Relaxed structures from a DFT study of CH3CCH adsorbed on Al-terminated RuAl(100)

They can include metastable forms and reference structures, such as a clean host or a free molecule. Learned potentials proposed many of the starting structures, and made any amorphous part.

A slab (Al48C3H4Ru36), relaxed in rev-vdW-DF2 with the first 48 atoms held:
91
Lattice="10.7907 0 0 -4.1503 9.9606 0 0 0 25" pbc="T T F"
Al 0 0 6
Al 4.15 0.83 6
Al 8.3 1.66 6
Al 1.66 2.49 6
Al 5.81 3.32 6
Al -0.83 4.15 6
Al 3.32 4.98 6
Al 7.471 5.81 6
Al 0.83 6.64 6
Al 4.98 7.471 6
Al -1.66 8.3 6
Al 2.49 9.131 6
Ru 2.075 0.415 7.496
Ru 6.225 1.245 7.496
Ru -0.415 2.075 7.496
Ru 3.735 2.905 7.496
Ru 7.886 3.735 7.496
Ru 1.245 4.565 7.496
Ru 5.395 5.395 7.496
Ru -1.245 6.225 7.496
Ru 2.905 7.056 7.496
Ru 7.055 7.886 7.496
Ru 0.415 8.716 7.496
Ru 4.565 9.546 7.496
Al 0 0 8.993
Al 4.15 0.83 8.993
Al 8.3 1.66 8.993
Al 1.66 2.49 8.993
Al 5.81 3.32 8.993
Al -0.83 4.15 8.993
Al 3.32 4.98 8.993
Al 7.471 5.81 8.993
Al 0.83 6.64 8.993
Al 4.98 7.471 8.993
Al -1.66 8.3 8.993
Al 2.49 9.131 8.993
Ru 2.075 0.415 10.489
Ru 6.225 1.245 10.489
Ru -0.415 2.075 10.489
Ru 3.735 2.905 10.489
Ru 7.886 3.735 10.489
Ru 1.245 4.565 10.489
Ru 5.395 5.395 10.489
Ru -1.245 6.225 10.489
Ru 2.905 7.056 10.489
Ru 7.055 7.886 10.489
Ru 0.415 8.716 10.489
Ru 4.565 9.546 10.489
Al 4.155 0.832 11.971
Al 8.296 1.659 11.972
Al 1.673 2.509 11.982
Al 5.8 3.317 11.975
Al -0.83 4.155 11.971
Al 3.316 4.974 11.976
Al 7.469 5.821 11.975
Al 0.831 6.63 11.975
Al 4.984 7.476 11.976
Al -1.66 8.295 11.971
Al 2.501 9.133 11.975
Al 6.627 9.942 11.981
Ru 2.047 0.433 13.472
Ru 6.225 1.245 13.529
Ru -0.387 2.056 13.473
Ru 7.877 3.741 13.533
Ru 5.392 5.397 13.525
Ru -1.245 6.225 13.528
Ru 2.908 7.053 13.525
Ru 0.424 8.71 13.533
Ru 3.708 2.896 13.553
Ru 1.247 4.537 13.553
Ru 7.054 7.914 13.553
Ru 4.592 9.555 13.554
Al 4.115 0.822 14.778
Al 8.336 1.669 14.777
Al 5.789 3.313 14.793
Al -0.824 4.115 14.778
Al 3.316 4.974 14.805
Al 7.468 5.832 14.794
Al 0.832 6.618 14.794
Al 4.984 7.475 14.805
Al -1.666 8.336 14.777
Al 2.511 9.137 14.794
Al 0.022 0.032 15.06
Al 1.642 2.464 15.067
C 0.45 0.665 16.927
C 1.204 1.799 16.899
H 1.508 2.248 17.867
H 7.015 8.914 18.25
C -4.137 9.958 18.203
H 5.552 9.891 18.26
H 0.373 0.525 19.104

A slab (Al48C3H4Ru36), relaxed in rev-vdW-DF2 with the first 48 atoms held:
91
Lattice="10.7907 0 0 -4.1503 9.9606 0 0 0 25" pbc="T T F"
Al 0 0 6
Al 4.15 0.83 6
Al 8.3 1.66 6
Al 1.66 2.49 6
Al 5.81 3.32 6
Al -0.83 4.15 6
Al 3.32 4.98 6
Al 7.471 5.81 6
Al 0.83 6.64 6
Al 4.98 7.471 6
Al -1.66 8.3 6
Al 2.49 9.131 6
Ru 2.075 0.415 7.496
Ru 6.225 1.245 7.496
Ru -0.415 2.075 7.496
Ru 3.735 2.905 7.496
Ru 7.886 3.735 7.496
Ru 1.245 4.565 7.496
Ru 5.395 5.395 7.496
Ru -1.245 6.225 7.496
Ru 2.905 7.056 7.496
Ru 7.055 7.886 7.496
Ru 0.415 8.716 7.496
Ru 4.565 9.546 7.496
Al 0 0 8.993
Al 4.15 0.83 8.993
Al 8.3 1.66 8.993
Al 1.66 2.49 8.993
Al 5.81 3.32 8.993
Al -0.83 4.15 8.993
Al 3.32 4.98 8.993
Al 7.471 5.81 8.993
Al 0.83 6.64 8.993
Al 4.98 7.471 8.993
Al -1.66 8.3 8.993
Al 2.49 9.131 8.993
Ru 2.075 0.415 10.489
Ru 6.225 1.245 10.489
Ru -0.415 2.075 10.489
Ru 3.735 2.905 10.489
Ru 7.886 3.735 10.489
Ru 1.245 4.565 10.489
Ru 5.395 5.395 10.489
Ru -1.245 6.225 10.489
Ru 2.905 7.056 10.489
Ru 7.055 7.886 10.489
Ru 0.415 8.716 10.489
Ru 4.565 9.546 10.489
Al 4.158 0.84 11.979
Al 8.285 1.68 11.961
Al 1.668 2.482 11.961
Al 5.812 3.312 11.988
Al -0.839 4.15 11.958
Al 3.33 4.971 11.978
Al 7.464 5.818 11.972
Al 0.818 6.65 11.966
Al 4.973 7.456 11.991
Al -1.664 8.305 11.982
Al 2.481 9.116 11.991
Al -4.126 9.959 11.958
Ru 4.578 9.56 13.432
Ru 2.079 0.428 13.528
Ru -0.416 2.076 13.512
Ru 3.739 2.911 13.549
Ru 7.893 3.74 13.531
Ru 1.238 4.555 13.472
Ru 5.385 5.421 13.537
Ru -1.262 6.227 13.519
Ru 2.87 7.004 13.503
Ru 6.24 1.215 13.578
Ru 7.027 7.894 13.565
Ru 0.443 8.731 13.551
Al 10.779 0.015 14.783
Al 4.152 0.824 14.816
Al 8.318 1.649 14.784
Al 1.654 2.516 14.788
Al 5.818 3.337 14.789
Al -0.805 4.161 14.783
Al 7.447 5.809 14.801
Al 0.791 6.638 14.794
Al -1.652 8.311 14.78
Al 3.331 4.968 14.906
Al 4.958 7.549 14.968
Al 2.611 9.069 14.955
C 2.739 6.683 15.867
C 3.548 7.789 16.396
H 1.848 6.395 16.529
C 3.564 8.05 17.882
H 4.112 8.974 18.127
H 2.543 8.146 18.3
H 4.055 7.221 18.427

A slab (Al48C3H4Ru36), relaxed in rev-vdW-DF2 with the first 48 atoms held:
91
Lattice="10.7907 0 0 -4.1503 9.9606 0 0 0 25" pbc="T T F"
Al 0 0 6
Al 4.15 0.83 6
Al 8.3 1.66 6
Al 1.66 2.49 6
Al 5.81 3.32 6
Al -0.83 4.15 6
Al 3.32 4.98 6
Al 7.471 5.81 6
Al 0.83 6.64 6
Al 4.98 7.471 6
Al -1.66 8.3 6
Al 2.49 9.131 6
Ru 2.075 0.415 7.496
Ru 6.225 1.245 7.496
Ru -0.415 2.075 7.496
Ru 3.735 2.905 7.496
Ru 7.886 3.735 7.496
Ru 1.245 4.565 7.496
Ru 5.395 5.395 7.496
Ru -1.245 6.225 7.496
Ru 2.905 7.056 7.496
Ru 7.055 7.886 7.496
Ru 0.415 8.716 7.496
Ru 4.565 9.546 7.496
Al 0 0 8.993
Al 4.15 0.83 8.993
Al 8.3 1.66 8.993
Al 1.66 2.49 8.993
Al 5.81 3.32 8.993
Al -0.83 4.15 8.993
Al 3.32 4.98 8.993
Al 7.471 5.81 8.993
Al 0.83 6.64 8.993
Al 4.98 7.471 8.993
Al -1.66 8.3 8.993
Al 2.49 9.131 8.993
Ru 2.075 0.415 10.489
Ru 6.225 1.245 10.489
Ru -0.415 2.075 10.489
Ru 3.735 2.905 10.489
Ru 7.886 3.735 10.489
Ru 1.245 4.565 10.489
Ru 5.395 5.395 10.489
Ru -1.245 6.225 10.489
Ru 2.905 7.056 10.489
Ru 7.055 7.886 10.489
Ru 0.415 8.716 10.489
Ru 4.565 9.546 10.489
Al -1.585 8.311 11.946
Al -0.011 0.065 11.968
Al 4.139 0.83 11.974
Al 8.302 1.695 11.995
Al 1.645 2.486 11.985
Al 5.823 3.321 11.98
Al -0.835 4.126 12.003
Al 3.313 4.987 11.976
Al 7.489 5.742 11.97
Al 0.832 6.633 11.986
Al 4.923 7.461 11.96
Al 2.491 9.128 11.97
Ru 7.079 7.886 13.268
Ru 6.219 1.252 13.532
Ru 3.728 2.903 13.527
Ru 1.24 4.56 13.541
Ru 5.408 5.424 13.507
Ru 0.437 8.72 13.522
Ru 4.578 9.544 13.49
Ru 2.035 0.39 13.57
Ru -0.415 2.019 13.624
Ru 7.874 3.783 13.619
Ru -1.283 6.223 13.57
Ru 2.924 7.062 13.577
Al 4.136 0.817 14.789
Al 8.285 1.649 14.811
Al 1.662 2.482 14.821
Al 5.794 3.35 14.801
Al -0.827 4.137 14.828
Al 3.345 4.986 14.792
Al 0.821 6.643 14.792
Al 5.074 7.507 14.847
Al -1.663 8.294 14.752
Al 2.521 9.143 14.799
Al 7.39 5.988 14.991
Al 6.627 9.743 14.985
C 6.63 7.05 16.642
C 6.301 8.404 16.565
H 5.787 8.801 17.468
H 5.82 5.325 17.689
C 6.332 6.28 17.907
H 7.283 6.007 18.399
H 5.724 6.849 18.632

A slab (Al48C3H4Ru36), relaxed in rev-vdW-DF2 with the first 48 atoms held:
91
Lattice="10.7907 0 0 -4.1503 9.9606 0 0 0 25" pbc="T T F"
Al 0 0 6
Al 4.15 0.83 6
Al 8.3 1.66 6
Al 1.66 2.49 6
Al 5.81 3.32 6
Al -0.83 4.15 6
Al 3.32 4.98 6
Al 7.471 5.81 6
Al 0.83 6.64 6
Al 4.98 7.471 6
Al -1.66 8.3 6
Al 2.49 9.131 6
Ru 2.075 0.415 7.496
Ru 6.225 1.245 7.496
Ru -0.415 2.075 7.496
Ru 3.735 2.905 7.496
Ru 7.886 3.735 7.496
Ru 1.245 4.565 7.496
Ru 5.395 5.395 7.496
Ru -1.245 6.225 7.496
Ru 2.905 7.056 7.496
Ru 7.055 7.886 7.496
Ru 0.415 8.716 7.496
Ru 4.565 9.546 7.496
Al 0 0 8.993
Al 4.15 0.83 8.993
Al 8.3 1.66 8.993
Al 1.66 2.49 8.993
Al 5.81 3.32 8.993
Al -0.83 4.15 8.993
Al 3.32 4.98 8.993
Al 7.471 5.81 8.993
Al 0.83 6.64 8.993
Al 4.98 7.471 8.993
Al -1.66 8.3 8.993
Al 2.49 9.131 8.993
Ru 2.075 0.415 10.489
Ru 6.225 1.245 10.489
Ru -0.415 2.075 10.489
Ru 3.735 2.905 10.489
Ru 7.886 3.735 10.489
Ru 1.245 4.565 10.489
Ru 5.395 5.395 10.489
Ru -1.245 6.225 10.489
Ru 2.905 7.056 10.489
Ru 7.055 7.886 10.489
Ru 0.415 8.716 10.489
Ru 4.565 9.546 10.489
Al 10.786 0.003 11.964
Al 4.151 0.824 11.972
Al 8.303 1.656 11.965
Al 1.661 2.496 11.967
Al 5.808 3.316 11.966
Al -0.827 4.149 11.963
Al 3.32 4.979 11.969
Al 7.472 5.807 11.96
Al 0.826 6.648 11.972
Al 4.977 7.47 11.961
Al -1.648 8.302 11.966
Al 2.478 9.131 11.99
Ru 2.076 0.416 13.527
Ru 6.226 1.229 13.52
Ru -0.414 2.081 13.525
Ru 3.734 2.913 13.534
Ru 7.888 3.734 13.511
Ru 1.246 4.564 13.534
Ru 5.4 5.388 13.528
Ru -1.241 6.225 13.528
Ru 2.9 7.069 13.511
Ru 7.04 7.879 13.501
Ru 4.565 9.545 13.534
Ru 0.403 8.715 13.599
Al 0.001 -0.001 14.779
Al 4.162 0.856 14.8
Al 8.294 1.661 14.783
Al 1.659 2.481 14.792
Al 5.823 3.299 14.784
Al -0.836 4.154 14.791
Al 3.322 5.008 14.784
Al 7.476 5.808 14.783
Al 0.853 6.628 14.806
Al 4.969 7.464 14.78
Al -1.734 8.285 14.768
Al 2.578 9.144 14.957
C 0.284 8.668 15.862
H -0.642 8.488 16.517
C 1.439 8.883 16.588
C 1.525 8.891 18.076
H 2.247 8.132 18.425
H 1.917 9.86 18.43
H 0.555 8.704 18.569
